Relaxed crystal structures

CrTcO4 (I41md), relaxed in r2SCAN+U:
{"group": "I4_1md", "cell": {"a": 6.46, "c": 5.959}, "sites": [["Cr", "4a", 0, 0, 0], ["Tc", "4a", 0, 0, 0.5106], ["O", "8b", 0, 0.3016, 0.9995], ["O", "8b", 0, 0.3012, 0.5044]]}
